Relaxed surfaces of Ba4Nb9O16 (I4/mmm)

Miller indices refer to the conventional cell with roughly a = 4.2 Å, c = 46.0 Å. A slab's termination, or an adsorbate's site, needn't be the most stable one. Unless it was free, the lattice is the bulk crystal's, which may come from another functional.

A (001) slab (Ba4Nb9O16), relaxed in r2SCAN:
29
Lattice="4.1816 0 0 0 4.1816 0 0 0 36.3377" pbc="T T F"
O 0 0 7.943
Ba 2.091 2.091 8.071
O 2.091 0 9.92
O 0 2.091 9.92
Nb 0 0 9.994
Nb 2.091 0 12.048
Nb 0 2.091 12.048
O 2.091 2.091 12.039
Nb 0 0 14.038
O 2.091 0 14.162
O 0 2.091 14.162
Ba 2.091 2.091 16.113
O 0 0 16.199
Nb 0 0 18.169
O 2.091 0 18.169
O 0 2.091 18.169
O 0 0 20.139
Ba 2.091 2.091 20.225
O 2.091 0 22.176
O 0 2.091 22.176
Nb 0 0 22.299
Nb 2.091 0 24.29
Nb 0 2.091 24.29
O 2.091 2.091 24.299
Nb 0 0 26.343
O 2.091 0 26.418
O 0 2.091 26.418
Ba 2.091 2.091 28.266
O 0 0 28.395

A (001) slab with Ba2NbO4 beyond the crystal's formula (Ba6Nb10O20), relaxed in r2SCAN:
36
Lattice="4.1816 0 0 0 4.1816 0 0 0 42.9394" pbc="T T F"
O 2.091 2.091 7.993
Ba 0 0 8.08
O 2.091 0 9.923
O 0 2.091 9.923
Nb 2.091 2.091 9.94
O 2.091 2.091 11.918
Ba 0 0 12.072
O 2.091 0 13.964
O 0 2.091 13.964
Nb 2.091 2.091 14.093
O 0 0 16.078
Nb 2.091 0 16.087
Nb 0 2.091 16.087
Nb 2.091 2.091 18.125
O 2.091 0 18.198
O 0 2.091 18.198
Ba 0 0 20.094
O 2.091 2.091 20.227
O 0 0 22.712
Ba 2.091 2.091 22.845
O 2.091 0 24.741
O 0 2.091 24.741
Nb 0 0 24.815
Nb 2.091 0 26.852
Nb 0 2.091 26.852
O 2.091 2.091 26.862
Nb 0 0 28.846
O 2.091 0 28.975
O 0 2.091 28.975
Ba 2.091 2.091 30.867
O 0 0 31.021
Nb 0 0 32.999
O 2.091 0 33.017
O 0 2.091 33.017
O 0 0 34.947
Ba 2.091 2.091 34.86
